Relaxed crystal structures

Lu14YAgBi16O48 (P1), relaxed in r2SCANh:
{"group": "P1", "cell": {"a": 11.952, "b": 12.24, "c": 12.026, "alpha": 60.05, "beta": 61.37, "gamma": 58.31}, "sites": [["Ag", "1a", 0.0098, 0.0037, 0.9882], ["Lu", "1a", 0.247, 0.2505, 0.2501], ["Lu", "1a", 0.4973, 0.5006, 0.4982], ["Lu", "1a", 0.7458, 0.7541, 0.7537], ["Lu", "1a", -0.006, 0.4977, 0.0012], ["Lu", "1a", 0.4988, 0.4963, 0.0041], ["Lu", "1a", 0.4933, 0.0006, -0.0007], ["Lu", "1a", 0.2356, 0.75, 0.2564], ["Lu", "1a", 0.7382, 0.7457, 0.2585], ["Lu", "1a", 0.7507, 0.2483, 0.2506], ["Lu", "1a", 0.4947, 0.0001, 0.5017], ["Lu", "1a", -0.004, -0.0019, 0.5018], ["Lu", "1a", -0.002, 0.5023, 0.4966], ["Y", "1a", 0.7442, 0.2551, 0.7503], ["Lu", "1a", 0.2536, 0.2657, 0.7383], ["Lu", "1a", 0.2399, 0.7572, 0.7563], ["Bi", "1a", 0.0891, 0.1421, 0.6734], ["Bi", "1a", 0.3349, 0.361, 0.926], ["Bi", "1a", 0.5761, 0.6359, 0.1706], ["Bi", "1a", 0.8305, 0.8561, 0.4267], ["Bi", "1a", 0.0853, 0.6373, 0.6766], ["Bi", "1a", 0.5791, 0.6405, 0.6806], ["Bi", "1a", 0.59, 0.1272, 0.6764], ["Bi", "1a", 0.3381, 0.8554, 0.9332], ["Bi", "1a", 0.8333, 0.8536, 0.941], ["Bi", "1a", 0.8455, 0.3504, 0.9201], ["Bi", "1a", 0.59, 0.1279, 0.1727], ["Bi", "1a", 0.0904, 0.1278, 0.1729], ["Bi", "1a", 0.0772, 0.6359, 0.1685], ["Bi", "1a", 0.8385, 0.3549, 0.4227], ["Bi", "1a", 0.3395, 0.3592, 0.414], ["Bi", "1a", 0.3327, 0.855, 0.4292], ["O", "1a", 0.9119, 0.8159, 0.114], ["O", "1a", 0.8622, 0.1528, 0.0704], ["O", "1a", 0.1464, 0.9273, 0.0895], ["O", "1a", 0.9327, 0.324, 0.1177], ["O", "1a", 0.3478, 0.6631, 0.0839], ["O", "1a", 0.6481, 0.9199, 0.0958], ["O", "1a", 0.4304, 0.3272, 0.1214], ["O", "1a", 0.3445, 0.1681, 0.0766], ["O", "1a", 0.1573, 0.4241, 0.0869], ["O", "1a", 0.4126, 0.8366, 0.1121], ["O", "1a", 0.8323, 0.6584, 0.0821], ["O", "1a", 0.6664, 0.4109, 0.0871], ["O", "1a", 0.4372, 0.3284, 0.6189], ["O", "1a", 0.351, 0.6633, 0.5854], ["O", "1a", 0.6638, 0.4279, 0.5776], ["O", "1a", 0.4173, 0.8376, 0.6347], ["O", "1a", 0.8469, 0.1634, 0.5799], ["O", "1a", 0.1704, 0.4367, 0.568], ["O", "1a", 0.9245, 0.8317, 0.6231], ["O", "1a", 0.8457, 0.6638, 0.5807], ["O", "1a", 0.6571, 0.9215, 0.5888], ["O", "1a", 0.9297, 0.3317, 0.615], ["O", "1a", 0.3492, 0.1708, 0.5723], ["O", "1a", 0.1581, 0.9202, 0.5888], ["O", "1a", 0.9176, 0.0893, 0.842], ["O", "1a", 0.0923, 0.1995, 0.8072], ["O", "1a", 0.167, 0.8736, 0.8864], ["O", "1a", 0.9163, 0.5811, 0.8302], ["O", "1a", 0.5909, 0.6667, 0.837], ["O", "1a", 0.6743, 0.8726, 0.875], ["O", "1a", 0.4082, 0.5886, 0.8389], ["O", "1a", 0.5945, 0.1595, 0.8335], ["O", "1a", 0.1819, 0.3794, 0.8661], ["O", "1a", 0.4121, 0.085, 0.8287], ["O", "1a", 0.0915, 0.6648, 0.8366], ["O", "1a", 0.679, 0.3798, 0.8672], ["O", "1a", 0.4063, 0.5839, 0.3334], ["O", "1a", 0.5839, 0.6646, 0.3265], ["O", "1a", 0.6808, 0.3715, 0.3675], ["O", "1a", 0.4171, 0.0826, 0.3301], ["O", "1a", 0.1031, 0.1533, 0.3307], ["O", "1a", 0.1799, 0.3684, 0.3724], ["O", "1a", 0.9188, 0.0805, 0.3309], ["O", "1a", 0.0827, 0.6693, 0.3259], ["O", "1a", 0.6744, 0.8599, 0.3821], ["O", "1a", 0.9122, 0.5752, 0.3328], ["O", "1a", 0.6099, 0.1479, 0.3286], ["O", "1a", 0.1795, 0.8624, 0.3789]]}

Lu15AgBi16O48 (P1), relaxed in r2SCANh:
{"group": "P1", "cell": {"a": 11.846, "b": 12.074, "c": 12.057, "alpha": 59.84, "beta": 61.26, "gamma": 59.32}, "sites": [["Bi", "1a", 0.007, 0.004, 0.984], ["Lu", "1a", 0.254, 0.2562, 0.2462], ["Lu", "1a", 0.4946, 0.5017, 0.5069], ["Lu", "1a", 0.7526, 0.7557, 0.747], ["Lu", "1a", 0.0024, 0.5018, -0.0004], ["Lu", "1a", 0.5041, 0.4973, -0.0009], ["Lu", "1a", 0.4977, -0.0003, -0.001], ["Lu", "1a", 0.2462, 0.7576, 0.254], ["Lu", "1a", 0.7489, 0.7528, 0.2488], ["Lu", "1a", 0.7512, 0.252, 0.254], ["Lu", "1a", 0.4991, 0.0006, 0.5008], ["Lu", "1a", 0.0015, 0.0041, 0.5027], ["Lu", "1a", 0.0013, 0.4986, 0.4991], ["Lu", "1a", 0.7573, 0.2473, 0.753], ["Lu", "1a", 0.2445, 0.2462, 0.7513], ["Lu", "1a", 0.2484, 0.7584, 0.7513], ["Ag", "1a", 0.1245, 0.1318, 0.626], ["Bi", "1a", 0.3408, 0.3561, 0.9195], ["Bi", "1a", 0.598, 0.6059, 0.1913], ["Bi", "1a", 0.8399, 0.8579, 0.4208], ["Bi", "1a", 0.0925, 0.6303, 0.674], ["Bi", "1a", 0.5917, 0.6309, 0.6769], ["Bi", "1a", 0.5906, 0.1334, 0.6743], ["Bi", "1a", 0.3541, 0.849, 0.9358], ["Bi", "1a", 0.8378, 0.8615, 0.9215], ["Bi", "1a", 0.8506, 0.356, 0.9238], ["Bi", "1a", 0.5958, 0.1264, 0.174], ["Bi", "1a", 0.0903, 0.1342, 0.1766], ["Bi", "1a", 0.0962, 0.6342, 0.1735], ["Bi", "1a", 0.8495, 0.3591, 0.4387], ["Bi", "1a", 0.3409, 0.3596, 0.4259], ["Bi", "1a", 0.3434, 0.8606, 0.4259], ["O", "1a", 0.9315, 0.8417, 0.125], ["O", "1a", 0.8564, 0.1528, 0.0808], ["O", "1a", 0.1519, 0.9261, 0.0852], ["O", "1a", 0.9315, 0.3293, 0.1151], ["O", "1a", 0.3459, 0.6551, 0.088], ["O", "1a", 0.6615, 0.92, 0.0843], ["O", "1a", 0.4405, 0.3235, 0.1146], ["O", "1a", 0.3457, 0.1634, 0.0792], ["O", "1a", 0.1687, 0.4251, 0.0803], ["O", "1a", 0.416, 0.8379, 0.0955], ["O", "1a", 0.8515, 0.6635, 0.0815], ["O", "1a", 0.6701, 0.4163, 0.084], ["O", "1a", 0.4275, 0.3287, 0.6183], ["O", "1a", 0.3405, 0.6681, 0.5827], ["O", "1a", 0.6573, 0.422, 0.5889], ["O", "1a", 0.4323, 0.8277, 0.6202], ["O", "1a", 0.8383, 0.1615, 0.585], ["O", "1a", 0.1626, 0.4217, 0.5851], ["O", "1a", 0.9369, 0.829, 0.6216], ["O", "1a", 0.8499, 0.6631, 0.5796], ["O", "1a", 0.6658, 0.9239, 0.582], ["O", "1a", 0.9242, 0.3348, 0.5884], ["O", "1a", 0.3407, 0.1638, 0.5773], ["O", "1a", 0.1687, 0.9366, 0.582], ["O", "1a", 0.8816, 0.069, 0.8748], ["O", "1a", 0.0856, 0.1602, 0.8471], ["O", "1a", 0.1703, 0.8632, 0.8882], ["O", "1a", 0.9144, 0.5815, 0.835], ["O", "1a", 0.5937, 0.6692, 0.8333], ["O", "1a", 0.6804, 0.8822, 0.862], ["O", "1a", 0.4153, 0.5832, 0.8344], ["O", "1a", 0.5936, 0.1666, 0.8306], ["O", "1a", 0.1814, 0.3694, 0.8694], ["O", "1a", 0.4137, 0.0802, 0.8315], ["O", "1a", 0.1019, 0.6602, 0.8284], ["O", "1a", 0.6923, 0.3814, 0.8592], ["O", "1a", 0.4053, 0.5913, 0.3391], ["O", "1a", 0.5939, 0.6657, 0.334], ["O", "1a", 0.6635, 0.4006, 0.3479], ["O", "1a", 0.417, 0.081, 0.3319], ["O", "1a", 0.0947, 0.1717, 0.3303], ["O", "1a", 0.187, 0.3874, 0.3555], ["O", "1a", 0.915, 0.0842, 0.3376], ["O", "1a", 0.0955, 0.6657, 0.3325], ["O", "1a", 0.6806, 0.8714, 0.3709], ["O", "1a", 0.9162, 0.5852, 0.3302], ["O", "1a", 0.6012, 0.1598, 0.3299], ["O", "1a", 0.1843, 0.8814, 0.3678]]}
